Relaxed point defects in InGaO3 (P63/mmc)

Each is one defect in a periodic cell, named by the atoms that it adds and removes. Nearby atoms may have rearranged, and its site needn't be the most stable one. Unless it was free, the lattice is the bulk crystal's, which may come from another functional.

O in place of one In atom (Ga18In17O55, charge -1), loosely relaxed in r2SCAN:
90
Lattice="9.9626 0 0 4.9813 8.6278 0 0 0 12.0453" pbc="T T T"
In 4.981 2.877 0.027
In 8.353 2.871 0.048
In 9.944 5.741 0.069
In 6.66 5.801 0.053
In 13.22 5.766 0.067
In 11.606 8.568 0.069
O 6.703 1.898 1.019
O 4.991 4.856 1.021
O 3.349 1.932 1.084
O 9.963 2.097 1.097
O 11.597 4.734 1.073
O 8.287 4.784 1.086
O 6.801 7.584 1.099
O 9.899 7.677 1.072
O 12.943 7.471 1.207
O 5.014 2.894 2.938
Ga 3.346 1.93 3.036
Ga 6.642 1.933 3.03
Ga 9.967 1.898 2.96
Ga 4.993 4.785 3.032
Ga 8.308 4.797 3.032
Ga 11.612 4.769 3.028
O 9.968 5.755 2.996
Ga 6.628 7.682 2.962
Ga 9.938 7.671 3.028
Ga 13.257 7.653 3.011
O 14.916 8.61 2.991
O 3.326 0.03 3.105
O 6.581 0.049 3.123
O 1.689 2.862 3.099
O 8.279 2.878 3.085
O 3.33 5.673 3.129
O 6.631 5.73 3.08
O 9.979 1.908 4.943
O 6.643 7.685 4.944
O 13.282 7.67 4.948
O 3.392 1.96 4.995
O 6.607 1.961 5
O 5.004 4.742 5.001
O 8.338 4.816 4.985
O 11.565 4.804 5.01
O 9.947 7.614 5.01
In 8.307 2.879 5.947
In 0.029 0.016 5.992
In 3.339 0.008 5.995
In 1.675 2.887 6.001
In 13.278 5.746 5.954
In 6.647 5.754 5.956
In 11.615 8.627 5.96
In 4.999 2.886 6.142
In 9.952 5.746 6.154
O 1.727 0.996 7.045
O 8.305 0.959 7.006
O 4.98 6.712 7.005
O 5.021 0.945 7.092
O 9.911 3.773 7.091
O 3.328 3.878 7.091
O 6.705 3.868 7.135
O 8.227 6.701 7.091
O 11.658 6.73 7.087
O 0.095 0.054 8.855
Ga 8.369 0.913 8.919
O 9.948 5.744 8.926
Ga 4.975 6.79 8.92
O 6.698 0.013 9.049
Ga 1.755 1.014 9.01
O 4.984 2.878 9.031
O 11.633 2.957 8.971
Ga 9.948 3.821 9.047
Ga 8.283 6.706 9.047
O 8.377 8.598 8.975
Ga 5.022 0.949 9.063
Ga 6.64 3.834 9.078
Ga 3.332 3.876 9.063
O 3.36 5.795 9.05
Ga 11.624 6.712 9.051
O 8.286 2.785 9.164
O 6.557 5.783 9.154
O 1.961 1.133 10.857
O 8.479 0.522 10.96
O 5.056 0.96 11.01
O 3.358 3.899 11.01
O 6.665 3.851 11.033
O 9.942 3.856 10.974
O 8.307 6.681 10.974
O 11.543 6.664 10.974
O 4.698 7.079 10.962
O 14.645 8.452 11.431
In 3.263 0.015 12.035
In 1.643 2.816 12.04

O in place of one In atom (Ga18In17O55, charge -3), loosely relaxed in r2SCAN:
90
Lattice="9.9626 0 0 4.9813 8.6278 0 0 0 12.0453" pbc="T T T"
In 1.626 2.817 0.002
In 8.322 2.851 0.023
In 6.595 5.814 0.035
In 9.962 5.755 0.029
O 13.558 8.43 0.575
O 11.661 4.799 1.045
O 10.007 7.7 1.034
O 3.351 1.927 1.09
O 6.577 1.978 1.088
O 4.966 4.719 1.09
O 8.286 4.807 1.059
O 6.849 7.571 1.144
O 9.963 2.234 1.153
O 13.53 7.199 1.346
Ga 3.336 1.909 3.024
Ga 6.65 1.896 3.005
Ga 9.96 1.926 2.983
Ga 4.978 4.765 3.018
Ga 8.282 4.793 2.989
Ga 11.636 4.765 2.987
O 9.969 5.749 3.012
Ga 6.649 7.67 2.985
Ga 10.006 7.677 2.973
O 11.691 8.605 2.994
O 0.032 0.031 3.104
O 3.369 0.009 3.109
O 1.698 2.865 3.096
O 4.989 2.854 3.143
O 8.266 2.884 3.103
O 6.615 5.724 3.072
Ga 13.346 7.643 3.142
O 3.323 5.669 3.217
O 3.306 1.911 5.002
O 6.663 1.865 4.988
O 9.955 1.928 4.984
O 5.016 4.801 5.01
O 8.298 4.812 4.965
O 11.606 4.774 4.974
O 6.645 7.655 4.974
O 10.014 7.686 4.953
O 13.297 7.681 5.04
In 0.022 0.013 6.035
In 1.658 2.873 6.039
In 4.998 2.87 5.973
In 8.305 2.895 6.024
In 3.328 5.726 6.009
In 9.973 5.758 5.961
In 8.31 8.624 5.994
In 6.649 5.755 6.064
In 11.625 8.626 6.094
O 9.982 3.871 7.033
O 8.344 6.723 7.033
O 11.633 6.683 7.04
O 1.662 0.945 7.088
O 4.966 0.981 7.061
O 8.312 0.972 7.081
O 3.351 3.817 7.054
O 6.622 3.819 7.059
O 4.969 6.724 7.091
O 11.616 2.901 8.925
O 8.338 2.977 8.866
O 6.689 5.768 8.901
O 11.583 8.588 8.923
O 9.934 0.014 9.03
Ga 4.972 0.96 9.025
Ga 8.293 1.011 9.014
O 5.005 2.883 9.023
Ga 3.326 3.818 9.012
Ga 9.981 3.872 9.013
O 13.25 5.73 8.972
O 9.974 5.775 8.973
Ga 8.323 6.72 9.02
Ga 11.621 6.7 9.013
O 8.31 8.615 8.952
Ga 1.646 0.958 9.073
Ga 6.671 3.86 9.061
Ga 4.984 6.721 9.052
O 7.89 1.304 10.768
O 1.794 1.054 10.928
O 4.996 6.446 10.887
O 4.92 0.956 10.965
O 3.299 3.777 10.956
O 6.65 3.899 10.992
O 9.978 3.881 10.953
O 8.325 6.703 10.962
O 11.621 6.707 10.977
In 6.638 0.068 11.939
In 3.349 5.71 11.92
In 3.241 0.005 12.034
In 4.985 2.878 12.012

O in place of one In atom (Ga18In17O55, charge +2, atomic moments summing to 0.8 μB), loosely relaxed in r2SCAN:
90
Lattice="9.9626 0 0 4.9813 8.6278 0 0 0 12.0453" pbc="T T T"
In 8.285 2.848 0.014
In 6.609 5.752 0.01
In 11.574 2.851 0.106
In 8.252 8.603 0.112
O 14.703 8.482 0.332
O 6.585 1.902 1.046
O 4.941 4.755 1.046
O 8.307 4.799 1.034
O 11.628 4.827 1.036
O 9.995 7.662 1.035
O 13.78 7.956 0.957
O 9.934 1.779 1.082
O 3.316 1.919 1.053
O 6.496 7.716 1.081
O 8.303 2.869 2.94
O 11.579 2.884 2.928
O 6.635 5.76 2.941
O 13.282 5.874 2.865
O 8.281 8.588 2.918
O 11.725 8.568 2.872
Ga 3.307 1.913 2.991
Ga 6.643 1.899 2.989
Ga 4.964 4.807 2.989
Ga 8.298 4.793 2.988
Ga 11.625 4.827 2.986
O 9.957 5.751 3.038
Ga 9.99 7.656 2.983
Ga 9.934 1.904 3.066
O 4.972 2.872 3.07
Ga 6.611 7.655 3.068
O 14.892 8.6 3.141
Ga 13.28 7.668 3.336
O 3.272 1.889 4.923
O 6.674 1.86 4.941
O 8.271 4.778 4.948
O 11.684 4.81 4.932
O 4.944 4.855 4.942
O 10 7.72 4.93
O 9.941 1.929 4.99
O 6.64 7.65 4.99
O 13.241 7.647 5.167
In 4.981 2.879 5.887
In 9.962 5.756 5.927
In 11.611 2.895 6.011
In 8.309 8.613 6.015
In 9.963 0.004 6.068
In 8.293 2.888 6.072
In 6.645 5.742 6.07
In 6.611 0.015 6.166
In 3.316 5.724 6.172
O 1.657 0.962 7.031
O 4.939 1.007 7.062
O 8.313 0.974 7.124
O 3.339 3.778 7.061
O 6.596 3.812 7.058
O 9.976 3.89 7.077
O 5 6.717 7.123
O 8.352 6.699 7.078
O 11.555 6.678 7.113
Ga 1.636 0.95 8.936
O 3.289 0.002 8.99
O 6.602 0.001 9.029
Ga 4.938 0.976 9.012
O 8.31 2.903 9.011
O 11.606 2.856 8.992
Ga 3.313 3.797 9.012
Ga 6.641 3.836 9.026
Ga 9.962 3.836 9.048
O 13.261 5.726 9.019
O 6.665 5.75 9.015
Ga 8.299 6.717 9.049
O 0.006 0.007 9.082
Ga 8.302 0.974 9.071
O 4.983 2.881 9.092
Ga 4.99 6.709 9.071
Ga 11.618 6.712 9.05
O 9.967 5.76 9.215
O 1.761 1.018 10.925
O 4.873 0.942 10.972
O 8.189 0.998 10.977
O 3.251 3.758 10.972
O 6.646 3.838 10.993
O 9.971 3.778 11.036
O 4.955 6.598 10.978
O 8.254 6.753 11.038
O 11.714 6.764 11.061
In 6.55 0.072 11.936
In 3.333 5.641 11.946
In 4.966 2.869 11.968
In 9.951 5.748 11.973

O in place of one In atom (Ga18In17O55, charge -2, atomic moments summing to 0.9 μB), loosely relaxed in r2SCAN:
90
Lattice="9.9626 0 0 4.9813 8.6278 0 0 0 12.0453" pbc="T T T"
In 11.576 2.81 0.024
In 8.32 2.86 0.014
In 6.606 5.801 0.042
O 13.765 8.475 0.566
O 11.659 4.832 1.035
O 10.008 7.692 1.032
O 3.345 1.925 1.089
O 6.573 1.931 1.081
O 9.945 2.161 1.14
O 4.949 4.717 1.088
O 8.306 4.804 1.053
O 6.825 7.562 1.152
O 13.609 7.335 1.262
O 11.712 8.585 2.936
Ga 3.321 1.909 3.022
Ga 6.647 1.891 3.013
Ga 9.957 1.936 2.996
O 1.688 2.885 3.049
Ga 4.97 4.77 3.023
Ga 8.276 4.787 2.985
Ga 11.635 4.782 2.988
O 6.61 5.712 3.049
O 9.965 5.749 3.037
Ga 6.657 7.656 3.001
Ga 9.998 7.676 2.979
O 0.012 0.013 3.126
O 3.366 0.006 3.085
O 8.258 2.879 3.075
O 3.319 5.735 3.105
O 4.984 2.854 3.15
Ga 13.329 7.65 3.203
O 10.026 7.706 4.946
O 6.664 1.842 4.977
O 3.28 1.907 4.993
O 9.962 1.941 4.978
O 4.982 4.823 5
O 8.284 4.801 4.956
O 11.644 4.78 4.968
O 6.656 7.643 4.977
O 13.278 7.67 5.078
In 4.99 2.87 5.922
In 9.974 5.759 5.907
In 0.023 0.013 6.011
In 8.302 2.891 6.024
In 8.31 8.623 6.01
In 6.635 0.003 6.149
In 11.617 2.88 6.072
In 3.326 5.728 6.08
In 6.652 5.746 6.086
O 9.96 3.892 7.035
O 8.365 6.711 7.032
O 1.647 0.938 7.085
O 4.952 1.004 7.056
O 8.327 0.982 7.09
O 3.363 3.807 7.061
O 6.618 3.801 7.052
O 4.984 6.729 7.102
O 11.605 6.675 7.052
O 11.607 2.902 8.899
O 8.336 2.953 8.93
O 6.701 5.757 8.904
O 8.304 8.61 8.941
O 11.575 8.605 8.906
Ga 4.952 0.97 9.012
Ga 8.296 0.998 9.033
Ga 3.319 3.813 9.008
Ga 9.98 3.873 9.007
O 13.244 5.734 8.973
Ga 8.33 6.72 9.012
Ga 11.626 6.716 9.012
O 9.931 0.008 9.07
Ga 1.639 0.956 9.071
O 5.003 2.888 9.056
Ga 6.666 3.853 9.057
O 9.991 5.781 9.057
Ga 4.995 6.717 9.064
O 7.911 1.22 10.824
O 1.813 1.076 10.914
O 3.278 3.765 10.947
O 5.001 6.412 10.889
O 4.891 0.955 10.953
O 6.655 3.876 10.999
O 9.981 3.866 10.958
O 8.317 6.712 10.963
O 11.682 6.775 11.01
In 6.569 0.09 11.941
In 3.354 5.664 11.903
In 3.208 0.002 12.042
In 4.971 2.876 11.99
In 9.963 5.76 12.029

Ga in place of one O atom (Ga19In18O53, charge +1), relaxed in r2SCAN:
90
Lattice="9.9626 0 0 4.9813 8.6278 0 0 0 12.0453" pbc="T T T"
In 3.335 0.018 0.027
In 1.683 2.875 0.028
In 6.641 0.016 0.078
In 8.321 2.87 0.069
In 3.334 5.738 0.079
In 6.649 5.768 0.061
O 10.011 1.644 0.744
O 6.44 7.839 0.746
O 8.372 4.832 1.015
O 11.581 4.802 1.04
O 9.955 7.629 1.042
O 3.339 1.929 1.088
O 6.628 1.93 1.075
O 4.986 4.771 1.072
O 13.492 7.794 1.226
Ga 0.126 0.087 1.988
O 8.267 2.95 2.933
O 6.689 5.683 2.931
Ga 3.246 1.876 3.034
Ga 6.632 1.93 3.025
O 11.515 2.843 2.971
Ga 11.571 4.726 3.001
Ga 4.986 4.776 3.019
Ga 8.329 4.807 3.009
O 13.218 5.675 2.964
Ga 9.881 7.658 2.998
O 8.219 8.552 2.965
O 11.527 8.611 2.978
O 4.942 2.852 3.132
O 9.967 5.754 3.1
Ga 13.041 7.526 3.11
Ga 9.821 1.976 3.339
Ga 6.619 7.518 3.311
O 13.344 7.702 4.94
O 3.242 1.873 4.974
O 6.724 1.901 4.965
O 8.276 4.776 5.004
O 11.652 4.759 4.976
O 5.004 4.872 4.958
O 9.945 7.712 4.972
O 9.95 1.963 5.188
O 6.666 7.642 5.165
In 4.981 2.876 5.856
In 9.971 5.758 5.926
In 6.624 0.009 6.049
In 0.005 0.003 6.12
In 3.369 0.002 6.143
In 3.32 5.734 6.052
In 1.687 2.92 6.158
In 8.28 2.917 6.185
In 6.664 5.715 6.162
O 11.62 6.712 7.044
O 8.295 0.916 7.101
O 1.664 0.956 7.1
O 5.014 1.05 7.065
O 3.42 3.819 7.066
O 6.561 3.796 7.104
O 9.963 3.932 7.12
O 4.948 6.723 7.098
O 8.377 6.668 7.114
O 11.648 2.938 8.91
O 8.371 8.616 8.921
Ga 1.778 1.023 8.966
Ga 4.999 0.975 9.041
Ga 8.225 0.981 9
O 8.302 2.891 8.957
Ga 3.345 3.842 9.043
O 6.657 5.747 8.972
O 13.248 5.736 8.969
Ga 4.964 6.631 8.998
Ga 8.332 6.71 9.048
Ga 11.638 6.719 9.029
O 11.59 8.606 8.973
O 0.02 0.008 9.113
Ga 6.638 3.835 9.071
Ga 9.977 3.86 9.05
O 4.988 2.88 9.154
O 10.01 5.779 9.205
O 1.877 1.085 10.834
O 8.172 0.976 10.925
O 4.929 6.582 10.926
O 4.999 0.933 11.006
O 9.971 3.771 10.985
O 3.305 3.86 11.004
O 6.688 3.856 11.018
O 8.26 6.746 10.985
O 11.738 6.775 11.055
In 0.075 0.036 11.309
In 9.976 5.758 11.911
In 4.987 2.878 11.969

Ga in place of one O atom (Ga19In18O53, charge +3), loosely relaxed in r2SCAN:
90
Lattice="9.9626 0 0 4.9813 8.6278 0 0 0 12.0453" pbc="T T T"
In 9.964 5.812 0.019
In 4.981 8.604 0.122
In 4.98 2.886 0.196
O 3.191 1.946 1.018
O 6.768 1.947 1.017
O 8.497 4.579 1.112
O 11.432 4.581 1.111
O 4.981 4.882 1.064
O 6.676 7.648 1.061
O 13.247 7.646 1.061
O 9.959 7.714 1.051
Ga 9.955 3.115 1.454
O 9.959 0.032 2.808
O 4.978 2.852 2.835
O 3.313 0.015 3.03
O 6.642 0.015 3.025
Ga 3.277 1.916 2.957
Ga 6.678 1.916 2.957
O 8.551 2.797 3
O 11.366 2.798 2.999
Ga 4.98 4.784 2.999
O 6.68 5.731 3.011
O 13.239 5.73 3.015
O 9.958 5.793 3.006
Ga 13.251 7.65 3.007
Ga 6.667 7.65 3.007
Ga 9.959 7.704 2.998
Ga 8.326 4.83 3.111
Ga 11.591 4.828 3.11
Ga 9.959 1.676 3.572
O 3.278 2.001 4.894
O 6.683 1.999 4.894
O 4.982 4.769 4.923
O 13.357 7.728 4.949
O 8.338 4.766 5.004
O 11.582 4.766 5.004
O 6.563 7.725 4.95
O 9.962 7.663 4.953
O 9.962 1.832 5.327
In 3.322 0.023 5.92
In 6.64 0.024 5.924
In 4.981 2.884 6.03
In 6.638 5.776 5.957
In 13.288 5.777 5.951
In 1.707 2.902 6.135
In 8.256 2.902 6.133
In 9.963 5.794 6.13
In 4.981 8.575 6.353
O 4.982 0.964 7.031
O 11.675 6.755 7.049
O 1.783 0.982 7.121
O 8.185 0.983 7.121
O 9.963 3.826 7.132
O 3.334 3.886 7.074
O 6.631 3.886 7.075
O 4.982 6.611 7.091
O 8.255 6.756 7.05
O 0.004 0.004 8.856
O 9.967 5.812 8.942
Ga 1.697 0.929 9.021
Ga 8.271 0.929 9.02
Ga 4.983 0.979 9.018
O 4.984 2.881 8.956
Ga 3.378 3.885 8.995
Ga 6.587 3.886 8.995
Ga 9.965 3.888 9.006
Ga 8.301 6.731 9.009
Ga 11.631 6.733 9.008
O 6.613 0 9.133
O 6.648 5.786 9.071
O 13.283 5.785 9.074
Ga 4.984 6.711 9.056
O 8.336 8.626 9.138
O 1.715 2.884 9.161
O 8.252 2.884 9.163
O 9.964 3.926 10.902
O 1.579 0.875 10.981
O 8.383 0.871 10.98
O 4.983 1.048 11.028
O 3.455 3.91 10.976
O 6.508 3.913 10.976
O 8.307 6.671 11.016
O 11.62 6.674 11.016
O 4.984 6.786 10.989
In 1.782 2.878 11.577
In 8.179 2.875 11.57
In 3.331 0.009 11.998
In 6.629 0.008 12.002
In 3.342 5.785 11.989
In 6.622 5.785 11.994

Ga in place of one O atom (Ga19In18O53, charge +5), loosely relaxed in r2SCAN:
90
Lattice="9.9626 0 0 4.9813 8.6278 0 0 0 12.0453" pbc="T T T"
In 3.337 5.748 0.028
In 6.626 5.749 0.031
In 4.981 2.872 0.08
In 8.307 8.614 0.075
In 11.618 8.614 0.08
O 8.46 4.695 0.844
O 11.463 4.699 0.855
O 3.2 1.977 1.046
O 6.761 1.98 1.046
O 9.959 7.529 1.028
O 4.981 4.8 1.094
O 6.6 7.649 1.067
O 13.323 7.648 1.067
Ga 9.958 4.049 1.723
O 8.603 2.995 2.82
O 11.315 2.992 2.816
O 9.96 0.133 2.878
Ga 6.628 1.892 2.95
O 4.978 2.842 2.948
Ga 9.957 7.638 2.94
O 8.311 8.618 2.925
O 11.604 8.617 2.918
Ga 3.328 1.893 2.95
Ga 4.98 4.772 3.019
O 9.958 5.529 2.998
O 6.666 5.739 2.957
O 13.257 5.739 2.958
Ga 6.632 7.697 3.001
Ga 13.285 7.696 3
Ga 8.175 4.827 3.37
Ga 11.746 4.826 3.362
Ga 9.959 1.851 3.47
O 3.183 1.977 4.849
O 6.776 1.977 4.848
O 4.982 4.803 4.945
O 9.961 7.57 4.865
O 6.604 7.675 4.934
O 13.318 7.678 4.931
O 9.962 1.937 5.249
O 8.296 4.76 5.168
O 11.625 4.758 5.161
In 3.326 0.002 5.922
In 6.637 0.002 5.924
In 4.981 2.857 5.918
In 3.346 5.77 6.113
In 6.617 5.771 6.122
In 1.698 2.858 6.244
In 8.265 2.858 6.246
In 9.964 5.779 6.16
In 4.982 8.596 6.154
O 4.982 0.954 6.956
O 1.714 0.91 7.113
O 8.252 0.91 7.112
O 3.39 3.811 7.071
O 6.573 3.809 7.073
O 4.979 6.712 7.094
O 8.318 6.768 7.084
O 11.613 6.765 7.082
O 9.965 3.852 7.18
O 6.642 5.752 8.947
Ga 1.681 0.915 9.038
Ga 8.287 0.916 9.039
Ga 4.984 0.951 9.028
O 4.983 2.818 9.019
Ga 3.397 3.846 8.99
Ga 6.568 3.848 8.991
O 3.325 5.751 8.953
Ga 8.267 6.747 9.007
Ga 11.664 6.747 9.006
O 3.349 0.026 9.087
O 6.62 0.026 9.081
O 1.719 2.857 9.134
O 8.249 2.858 9.132
Ga 9.966 3.803 9.05
Ga 4.983 6.687 9.052
O 4.984 8.614 9.059
O 9.966 5.752 9.201
O 3.473 3.923 10.947
O 6.49 3.926 10.945
O 9.965 3.681 10.973
O 4.983 6.624 10.968
O 8.178 6.761 10.965
O 11.748 6.762 10.966
O 1.603 0.905 11.054
O 8.361 0.905 11.054
O 4.985 0.965 11.091
In 1.847 2.886 11.636
In 8.117 2.886 11.631
In 9.963 5.846 11.592
In 4.981 8.468 11.94

Ga in place of one O atom (Ga19In18O53, charge -1), loosely relaxed in r2SCAN:
90
Lattice="9.9626 0 0 4.9813 8.6278 0 0 0 12.0453" pbc="T T T"
In 6.628 5.753 0.044
In 13.281 5.751 0.033
In 11.626 8.622 0.019
In 8.303 2.853 0.069
In 11.607 2.853 0.068
In 8.279 8.62 0.071
O 13.459 7.766 0.686
O 9.942 1.645 0.822
O 6.407 7.768 0.78
O 8.331 4.809 1.025
O 11.574 4.814 1.023
O 9.968 7.611 1.02
O 3.337 1.929 1.079
O 6.621 1.914 1.082
O 4.975 4.773 1.081
Ga 14.92 8.598 2.097
Ga 3.325 1.922 3.028
Ga 6.7 1.897 3.028
O 8.372 2.898 2.975
O 11.641 2.951 2.98
Ga 8.297 4.79 2.996
Ga 11.612 4.818 3.001
Ga 4.991 4.862 3.025
O 13.222 5.746 2.984
O 6.699 5.802 2.976
Ga 9.974 7.637 2.997
O 8.392 8.612 2.964
O 11.564 8.589 3.008
O 5.003 2.891 3.143
O 9.955 5.742 3.092
Ga 10.047 1.961 3.274
Ga 6.744 7.728 3.269
Ga 13.221 7.656 3.272
O 3.259 1.878 4.979
O 6.719 1.881 4.98
O 8.268 4.771 4.993
O 11.649 4.782 5.004
O 4.981 4.884 4.976
O 9.953 7.694 5.001
O 6.666 7.673 5.147
O 9.971 1.938 5.156
O 13.258 7.651 5.157
In 4.988 2.883 5.845
In 9.956 5.749 5.934
In 3.361 0.007 6.139
In 6.6 0.002 6.121
In 9.963 0.004 6.129
In 1.684 2.908 6.131
In 8.286 2.909 6.127
In 6.661 5.725 6.109
In 13.261 5.719 6.14
O 1.66 0.959 7.122
O 8.304 0.956 7.111
O 4.984 1.054 7.083
O 3.402 3.784 7.08
O 6.561 3.794 7.076
O 9.968 3.899 7.1
O 4.99 6.718 7.107
O 8.353 6.686 7.099
O 11.555 6.685 7.099
O 8.295 2.931 8.936
O 6.686 5.72 8.942
O 13.245 5.721 8.92
Ga 1.74 1.008 9.006
Ga 8.222 1.014 8.987
O 11.631 2.923 8.956
Ga 9.961 3.848 9.043
Ga 4.986 6.614 8.982
Ga 8.315 6.703 9.041
Ga 11.599 6.699 9.031
O 8.344 8.616 8.956
O 11.579 8.616 8.952
O 0.004 0.002 9.128
Ga 4.98 0.973 9.062
O 4.982 2.878 9.14
Ga 3.331 3.828 9.061
Ga 6.633 3.831 9.058
O 9.951 5.742 9.152
O 4.985 6.495 10.847
O 1.808 1.049 10.888
O 8.141 1.076 10.858
O 4.969 0.93 11.015
O 3.29 3.84 11.011
O 6.666 3.838 11.012
O 9.959 3.76 10.994
O 8.254 6.738 10.986
O 11.642 6.714 10.957
In 14.928 8.61 11.363
In 9.953 5.741 11.917
In 4.981 2.874 11.997

Ga in place of one O atom (Ga19In18O53, charge -3), loosely relaxed in r2SCAN:
90
Lattice="9.9626 0 0 4.9813 8.6278 0 0 0 12.0453" pbc="T T T"
In 6.606 0.006 -0.001
In 9.885 0.059 0.109
In 4.942 2.898 0.09
In 9.955 5.78 0.094
O 6.528 1.868 1.027
O 8.249 4.93 1.038
O 3.331 1.902 1.101
O 4.967 4.861 1.073
O 11.708 4.977 1.111
O 13.19 7.609 1.1
O 6.67 7.681 1.082
O 9.933 7.718 1.069
Ga 9.578 2.327 1.347
Ga 3.426 1.911 3.042
Ga 6.656 1.931 2.957
O 5.023 2.915 2.996
O 8.236 2.943 2.956
Ga 4.981 4.809 3.031
Ga 8.314 4.81 2.972
Ga 11.635 4.804 3.036
O 9.974 5.759 2.986
Ga 6.726 7.594 3.035
Ga 13.272 7.645 3.043
Ga 9.983 7.663 3.036
O 6.647 0.004 3.08
O 6.649 5.724 3.108
O 8.333 8.621 3.075
O 3.332 5.748 3.168
O 5.041 8.345 3.182
Ga 10.294 1.621 3.299
O 1.895 2.942 3.351
O 6.649 1.942 4.949
O 3.451 1.869 5.023
O 5 4.76 4.992
O 8.365 4.812 4.964
O 11.562 4.867 5.019
O 9.974 7.636 4.999
O 6.692 7.7 5.032
O 13.301 7.725 5.028
O 9.996 1.838 5.085
In 1.735 2.903 5.936
In 8.306 2.896 5.935
In 6.665 5.757 5.948
In 6.642 0.015 5.989
In 13.292 5.769 5.958
In 5.012 2.885 6.098
In 8.333 8.626 6.059
In 9.969 5.773 6.151
In 5.008 8.589 6.205
O 1.705 1.027 7.081
O 5.014 0.959 7.077
O 8.274 1.032 7.06
O 9.955 3.771 7.051
O 3.309 3.877 7.064
O 6.701 3.863 7.065
O 4.992 6.631 7.084
O 8.25 6.715 7.081
O 11.705 6.735 7.071
O 9.963 5.824 8.807
O 9.963 0.002 8.859
O 4.956 2.898 8.923
Ga 9.976 3.894 8.95
O 11.561 8.619 8.943
O 3.311 0.025 8.985
Ga 8.253 0.922 8.953
Ga 1.657 0.988 9.033
Ga 4.961 0.972 9.029
O 11.623 2.905 9.044
Ga 3.306 3.853 9.026
Ga 6.587 3.891 8.979
Ga 4.981 6.725 9.049
Ga 8.301 6.745 9.034
Ga 11.622 6.731 9.021
O 8.258 2.895 9.144
O 3.328 5.764 9.088
O 6.637 5.789 9.058
O 8.203 0.784 10.822
O 9.953 4.095 10.81
O 6.467 3.915 10.929
O 1.627 0.944 10.96
O 4.947 1.006 10.956
O 3.326 3.841 10.997
O 11.573 6.727 10.959
O 4.981 6.808 11.001
O 8.327 6.757 10.957
In 8.207 2.899 11.493
In 3.29 0.041 12.029
In 11.592 2.983 12.032
In 6.636 5.813 12.029
In 13.283 5.797 11.988

Ga in place of one O atom (Ga19In18O53, charge +2, atomic moments summing to 0.8 μB), relaxed in r2SCAN:
90
Lattice="9.9626 0 0 4.9813 8.6278 0 0 0 12.0453" pbc="T T T"
In 3.337 0.018 0.028
In 1.684 2.88 0.025
In 8.307 2.872 0.05
In 6.642 5.757 0.047
In 6.634 0.019 0.067
In 3.332 5.734 0.068
O 9.998 1.651 0.803
O 6.435 7.831 0.82
O 8.35 4.819 1.027
O 11.583 4.804 1.041
O 9.956 7.629 1.043
O 3.331 1.925 1.089
O 6.633 1.928 1.079
O 4.986 4.779 1.077
O 13.506 7.801 1.244
Ga 0.132 0.09 1.948
O 8.305 2.913 2.935
O 6.68 5.728 2.934
Ga 3.272 1.89 3.032
Ga 6.633 1.926 3.023
O 11.538 2.856 2.96
Ga 11.574 4.746 2.998
Ga 4.984 4.78 3.02
Ga 8.317 4.796 2.999
O 13.224 5.682 2.968
Ga 9.9 7.648 2.997
O 8.247 8.566 2.957
O 11.535 8.612 2.976
O 4.956 2.86 3.116
O 9.958 5.747 3.086
Ga 13.03 7.52 3.118
Ga 9.891 2.023 3.33
Ga 6.701 7.55 3.3
O 13.348 7.705 4.937
O 3.245 1.875 4.965
O 6.717 1.9 4.957
O 8.269 4.77 4.981
O 11.644 4.758 4.968
O 5 4.866 4.953
O 9.943 7.703 4.968
O 6.649 7.655 5.137
O 9.954 1.935 5.16
In 4.98 2.876 5.872
In 9.966 5.753 5.932
In 3.366 0.002 6.141
In 6.621 0.005 6.053
In 3.315 5.731 6.053
In 6.659 5.716 6.146
In 4.981 8.625 6.135
In 1.687 2.916 6.152
In 8.278 2.91 6.164
O 11.617 6.707 7.047
O 8.292 0.924 7.096
O 1.664 0.957 7.096
O 5.009 1.041 7.065
O 3.408 3.82 7.067
O 6.571 3.799 7.097
O 9.958 3.914 7.11
O 4.952 6.715 7.094
O 8.362 6.668 7.105
O 11.643 2.932 8.932
O 8.362 8.615 8.936
Ga 1.77 1.02 8.968
Ga 4.995 0.974 9.041
Ga 8.223 0.984 8.997
O 8.301 2.892 8.972
Ga 3.342 3.84 9.043
O 6.655 5.745 8.983
O 13.251 5.737 8.981
Ga 4.965 6.63 8.996
Ga 8.323 6.709 9.05
Ga 11.635 6.718 9.032
O 11.59 8.607 8.981
O 0.016 0.008 9.108
O 4.986 2.879 9.142
Ga 6.635 3.833 9.065
Ga 9.972 3.855 9.051
O 9.999 5.774 9.205
O 8.181 0.978 10.931
O 1.851 1.067 10.856
O 4.938 6.596 10.935
O 4.994 0.938 11.007
O 9.967 3.766 10.999
O 3.308 3.856 11.006
O 6.675 3.852 11.015
O 8.247 6.749 11.001
O 11.733 6.774 11.059
In 0.064 0.035 11.307
In 9.97 5.756 11.924
In 4.984 2.877 11.976
